Relaxed structures: Pnma SrCO3(101) on I4/mmm Ca4P2O(001)

2 cells of SrCO3(101) on 5 of Ca4P2O(001), with [10-1] along [2-10]; the film is strained by −1.9% and −2.5% in the plane and +2.1% along its normal. The learned potential PET-MAD placed the film on the substrate, for up to three pairs of terminations. DFT then relaxed up to 6 Å on each side of the interface, with the rest of the substrate held and the rest of the film rigid, and the same atoms of each slab alone.

The interface (32 C, 60 Ca, 111 O, 30 P and 32 Sr atoms), relaxed in r2SCAN+rVV10:
265
Lattice="4.4829 8.9659 0 -8.9659 4.4829 0 0 0 56" pbc="T T F"
Ca 0.003 0.005 7.348
Ca -4.48 4.488 7.348
Ca 0.002 4.488 7.348
Ca -4.48 8.971 7.348
Ca 0.003 8.971 7.348
P -2.247 2.239 7.797
P -6.73 6.722 7.797
P -2.247 6.722 7.797
P 2.236 6.722 7.797
P -2.247 11.205 7.797
O -4.484 4.481 9.818
O -0.001 4.481 9.818
O -4.484 8.964 9.818
O -0.001 8.964 9.818
O 4.482 8.964 9.818
Ca -0.003 2.241 9.861
Ca -6.727 4.482 9.858
Ca -2.244 4.482 9.858
Ca 2.239 4.482 9.858
Ca -4.486 6.724 9.861
Ca -0.003 6.724 9.861
Ca -2.244 8.965 9.858
Ca 2.239 8.965 9.858
Ca -4.486 11.207 9.861
Ca -0.003 11.207 9.861
P -2.241 2.241 11.918
P -6.724 6.724 11.918
P -2.241 6.724 11.918
P 2.241 6.724 11.918
P -2.241 11.207 11.918
Ca 0 0 12.477
Ca -4.483 4.483 12.477
Ca 0 4.483 12.477
Ca -4.483 8.966 12.477
Ca 0 8.966 12.477
Ca -2.241 2.241 14.781
Ca -6.724 6.724 14.781
Ca -2.241 6.724 14.781
Ca 2.241 6.724 14.781
Ca -2.241 11.207 14.781
P 0 0 15.34
P -4.483 4.483 15.34
P 0 4.483 15.34
P -4.483 8.966 15.34
P 0 8.966 15.34
Ca -4.483 2.241 17.381
O -2.241 2.241 17.381
Ca 0 2.241 17.381
Ca -6.724 4.483 17.381
Ca -2.241 4.483 17.381
Ca 2.241 4.483 17.381
O -6.724 6.724 17.381
Ca -4.483 6.724 17.381
O -2.241 6.724 17.381
Ca 0 6.724 17.381
O 2.241 6.724 17.381
Ca -2.242 8.966 17.381
Ca 2.241 8.966 17.381
Ca -4.483 11.207 17.381
O -2.241 11.207 17.381
P 0 0 19.422
P -4.483 4.483 19.422
P 0 4.483 19.422
P -4.483 8.966 19.422
P 0 8.966 19.422
Ca -2.241 2.241 19.981
Ca -6.724 6.724 19.981
Ca -2.241 6.724 19.981
Ca 2.241 6.724 19.981
Ca -2.241 11.207 19.981
Ca 0 0 22.285
Ca -4.483 4.483 22.285
Ca 0 4.483 22.285
Ca -4.483 8.966 22.285
Ca 0 8.966 22.285
P -2.241 2.241 22.844
P -6.724 6.724 22.844
P -2.241 6.724 22.844
P 2.241 6.724 22.844
P -2.241 11.207 22.844
O -0.02 8.967 24.618
Ca -0.015 2.22 24.799
Ca -2.22 4.486 24.845
Ca 2.238 4.509 24.814
Ca -4.48 6.74 24.823
Ca -4.497 11.201 24.801
Ca -6.711 4.478 24.923
Ca 2.166 8.944 24.923
O -4.474 8.969 24.853
Ca -2.218 8.967 24.873
O 4.462 8.958 24.903
O -4.466 4.484 24.951
O 0.013 4.468 24.98
Ca 0.008 11.169 25.028
Ca 0.001 6.765 25.1
P -2.194 2.287 26.905
P 2.296 6.628 26.949
P -6.644 6.707 26.969
P -2.276 6.763 27.008
P -2.305 11.286 27.046
Ca 4.332 8.878 27.271
Ca -4.667 9.025 27.349
Ca 0.139 4.158 27.374
Ca -4.319 4.73 27.366
Ca -1.144 8.974 28.389
O 0.058 0.589 29.463
O -4.074 8.962 29.561
O -4.663 4.813 29.724
Sr -2.299 1.528 29.821
O 0.009 2.802 29.796
Sr -6.796 3.505 29.944
C 0.577 1.667 29.977
O -2.62 4.044 30.223
C -3.879 3.921 30.256
O 0.285 8.727 30.258
O -2.249 9.937 30.392
C -3.447 9.468 30.551
O -4.413 2.866 30.78
O -7.387 5.989 30.755
Sr -5.179 7.102 30.791
O 2.366 8.114 30.796
C 1.109 7.96 30.903
Sr -0.518 5.008 30.989
O 1.973 4.401 31.613
O -2.536 6.704 31.632
O 0.619 7.09 31.731
O -3.959 9.455 31.73
C 1.587 3.575 32.517
O -6.679 3.777 32.514
C -2.946 5.819 32.465
Sr -1.349 8.74 32.521
O -2.012 1.617 32.554
Sr 3.075 6.447 32.592
O -4.195 5.738 32.767
O 0.346 3.552 32.873
O -2.124 4.959 32.962
O -6.556 7.226 33.035
C 1.972 9.647 33.28
C -2.614 11.829 33.313
Sr 0.455 1.024 33.375
Sr -4.085 3.225 33.368
O 0.721 9.662 33.596
O -1.808 10.923 33.747
O -3.826 11.866 33.735
O 2.723 8.721 33.764
O 1.59 5.835 34.616
O -0.879 7.136 34.633
O -2.89 8.069 34.592
O -5.36 9.39 34.665
Sr -0.623 4.584 34.994
C 2.377 4.899 35.032
Sr -5.082 6.829 34.986
C -2.107 7.136 35.01
O -0.624 2.079 35.514
O -2.67 2.974 35.494
O -5.107 4.321 35.514
O -7.153 5.216 35.494
O 1.919 3.939 35.743
O -2.564 6.181 35.743
Sr 1.144 8.058 35.791
Sr -3.339 10.3 35.791
C -1.856 2.059 35.897
C -6.339 4.3 35.897
O 3.557 7.391 36.558
O -0.926 9.633 36.558
O -2.257 1.163 36.735
O -6.74 3.405 36.735
C 3.157 6.495 37.395
C -1.326 8.736 37.395
Sr 0.159 0.496 37.501
Sr -4.324 2.737 37.501
O -0.621 4.616 37.55
O -5.103 6.857 37.55
O 1.924 6.474 37.776
O -0.51 7.823 37.798
O -2.559 8.716 37.776
O -4.993 10.065 37.798
C -1.055 3.644 38.279
Sr 1.915 3.977 38.324
C -5.538 5.886 38.279
Sr -2.568 6.219 38.324
O -0.249 2.719 38.68
O -2.282 3.624 38.668
O -4.732 4.96 38.68
O -6.765 5.866 38.668
O 3.035 8.805 39.552
O 0.584 10.141 39.566
O -1.448 11.046 39.552
O -3.899 12.383 39.566
Sr 0.869 7.546 39.91
Sr -3.614 9.787 39.91
C 3.84 7.878 39.954
C -0.643 10.12 39.954
O -1.186 5.943 40.434
O -5.669 8.184 40.434
O 0.86 5.047 40.454
O -3.623 7.289 40.454
Sr -1.855 2.061 40.731
Sr -6.337 4.302 40.731
O 3.403 6.907 40.683
O -1.08 9.149 40.683
C -0.372 5.027 40.837
C -4.855 7.269 40.837
O 0.558 1.394 41.498
O -3.924 3.635 41.498
O -0.773 4.132 41.675
O -5.256 6.373 41.675
C 0.158 0.497 42.335
C -4.325 2.739 42.335
Sr 1.643 3.464 42.441
Sr -2.84 5.706 42.441
O 0.864 7.584 42.49
O -3.619 9.826 42.49
O -3.509 1.826 42.739
O -7.992 4.067 42.739
O 3.408 9.443 42.717
O -1.074 11.684 42.717
C 0.429 6.612 43.219
C -4.054 8.854 43.219
Sr 3.399 6.946 43.264
Sr -1.084 9.187 43.264
O 1.216 5.674 43.601
O -0.785 6.629 43.64
O -3.267 7.916 43.601
O -5.268 8.87 43.64
O 0.101 2.844 44.481
O -2.389 4.108 44.498
O -4.382 5.085 44.481
O -6.872 6.349 44.498
Sr -2.098 1.556 44.83
Sr -6.581 3.797 44.83
C 0.865 1.883 44.853
C -3.618 4.125 44.853
O 2.348 7.964 45.393
O 0.361 8.96 45.395
O -2.135 10.206 45.393
O -4.122 11.201 45.395
O 0.373 0.897 45.525
O -4.11 3.139 45.525
Sr -0.366 5.021 45.77
Sr -4.849 7.262 45.77
C 1.129 8.011 45.796
C -3.354 10.252 45.796
O 2.127 4.405 46.615
O -2.356 6.647 46.615
O 0.7 7.152 46.649
O -3.783 9.393 46.649
C 1.634 3.417 47.312
C -2.849 5.659 47.312
Sr 3.176 6.501 47.322
Sr -1.307 8.743 47.322
O -2.086 1.573 47.444
O -6.569 3.814 47.444
O 0.393 3.418 47.607
O -2.097 4.678 47.625
O -4.09 5.66 47.607
O -6.58 6.92 47.625
Sr 0.386 0.917 47.98
Sr -4.097 3.159 47.98
C 1.91 9.567 48.169
C -2.573 11.809 48.169
O 2.689 8.621 48.523
O 0.684 9.626 48.522
O -1.794 10.863 48.523
O -3.798 11.867 48.522

The strained slab of Pnma SrCO3(101) alone (32 C, 96 O and 32 Sr atoms), relaxed in r2SCAN+rVV10:
160
Lattice="4.4829 8.9659 0 -8.9659 4.4829 0 0 0 32" pbc="T T F"
O 0.055 2.872 6.606
O -2.418 4.113 6.61
O -4.428 5.114 6.606
O -6.9 6.354 6.61
C 0.839 1.928 6.96
C -3.645 4.169 6.96
Sr -2.125 1.607 7.133
Sr -6.608 3.848 7.133
O 2.356 8.073 7.512
O 0.359 9.053 7.492
O -2.127 10.314 7.513
O -4.124 11.294 7.491
O 0.353 0.955 7.688
O -4.13 3.197 7.688
Sr -0.425 4.999 7.798
Sr -4.908 7.241 7.798
C 1.114 8.073 7.815
C -3.369 10.315 7.815
O 2.05 4.342 8.474
O -2.433 6.584 8.474
O 0.626 7.093 8.527
O -3.857 9.335 8.527
C 1.621 3.485 9.33
C -2.862 5.726 9.33
Sr 3.116 6.473 9.347
Sr -1.367 8.714 9.347
O -2.108 1.633 9.591
O -6.591 3.875 9.591
O 0.4 3.532 9.731
O -2.09 4.781 9.737
O -4.083 5.774 9.731
O -6.573 7.022 9.737
Sr 0.364 0.977 10.287
Sr -4.119 3.218 10.287
C 1.883 9.613 10.265
C -2.6 11.855 10.265
O 2.647 8.652 10.639
O 0.653 9.633 10.621
O -1.836 10.894 10.639
O -3.83 11.874 10.621
O 1.554 5.81 11.495
O -0.93 7.082 11.481
O -2.928 8.052 11.495
O -5.413 9.324 11.481
Sr -0.643 4.553 11.868
C 2.333 4.865 11.886
Sr -5.126 6.794 11.868
C -2.15 7.107 11.886
O -0.663 2.05 12.399
O -2.709 2.946 12.378
O -5.146 4.292 12.399
O -7.192 5.187 12.378
O 1.88 3.91 12.627
O -2.603 6.152 12.627
Sr 1.105 8.029 12.675
Sr -3.378 10.271 12.675
C -1.895 2.03 12.781
C -6.378 4.271 12.781
O 3.518 7.363 13.443
O -0.965 9.604 13.443
O 2.187 10.101 13.619
O -2.296 12.342 13.619
C 3.118 6.466 14.279
C -1.365 8.708 14.279
Sr 0.12 0.467 14.386
Sr -4.363 2.709 14.386
O -0.659 4.587 14.435
O -5.142 6.829 14.435
O 1.885 6.446 14.661
O -0.549 7.794 14.683
O -2.598 8.687 14.661
O -5.032 10.036 14.683
C -1.094 3.615 15.163
Sr 1.876 3.949 15.208
C -5.577 5.857 15.163
Sr -2.607 6.19 15.208
O -0.288 2.69 15.564
O -2.321 3.595 15.553
O -4.771 4.931 15.564
O -6.804 5.837 15.553
O 2.996 8.776 16.437
O -1.487 11.017 16.437
O 0.545 10.112 16.45
O -3.938 12.354 16.45
Sr 0.83 7.517 16.794
C 3.801 7.85 16.838
Sr -3.653 9.758 16.794
C -0.682 10.091 16.838
O 0.822 5.019 17.339
O -1.225 5.914 17.318
O -3.662 7.26 17.339
O -5.707 8.155 17.318
Sr -1.893 2.032 17.616
Sr -6.376 4.273 17.616
O 3.364 6.879 17.567
O -1.119 9.12 17.567
C -0.411 4.998 17.721
C -4.894 7.24 17.721
O 0.519 1.365 18.383
O -3.963 3.607 18.383
O -0.812 4.103 18.559
O -5.295 6.344 18.559
C 0.119 0.469 19.22
C -4.364 2.71 19.22
Sr 1.604 3.435 19.326
Sr -2.879 5.677 19.326
O 0.825 7.556 19.375
O -3.658 9.797 19.375
O -3.548 1.797 19.623
O -8.031 4.038 19.623
O 3.369 9.414 19.601
O -1.113 11.655 19.601
C 0.39 6.584 20.104
Sr 3.36 6.917 20.148
C -4.093 8.825 20.104
Sr -1.123 9.159 20.148
O 1.177 5.646 20.485
O -0.824 6.6 20.524
O -3.306 7.887 20.485
O -5.307 8.841 20.524
O 0.063 2.815 21.365
O -2.428 4.079 21.382
O -4.42 5.056 21.365
O -6.911 6.321 21.382
Sr -2.137 1.527 21.715
C 0.826 1.854 21.738
Sr -6.619 3.768 21.715
C -3.657 4.096 21.738
O 2.309 7.935 22.277
O 0.322 8.931 22.28
O -2.174 10.177 22.277
O -4.16 11.172 22.28
O 0.334 0.868 22.409
O -4.149 3.11 22.409
Sr -0.405 4.992 22.655
Sr -4.888 7.233 22.655
C 1.09 7.982 22.68
C -3.393 10.223 22.68
O 2.088 4.377 23.499
O -2.395 6.618 23.499
O 0.661 7.123 23.534
O -3.822 9.364 23.534
C 1.595 3.389 24.196
C -2.888 5.63 24.196
Sr 3.137 6.472 24.207
Sr -1.346 8.714 24.207
O -2.125 1.544 24.329
O -6.608 3.785 24.329
O 0.354 3.389 24.491
O -2.136 4.649 24.51
O -4.129 5.631 24.491
O -6.619 6.891 24.51
Sr 0.347 0.888 24.864
Sr -4.136 3.13 24.864
C 1.871 9.538 25.054
C -2.612 11.78 25.054
O 2.65 8.592 25.408
O 0.646 9.597 25.406
O -1.833 10.834 25.408
O -3.837 11.838 25.406
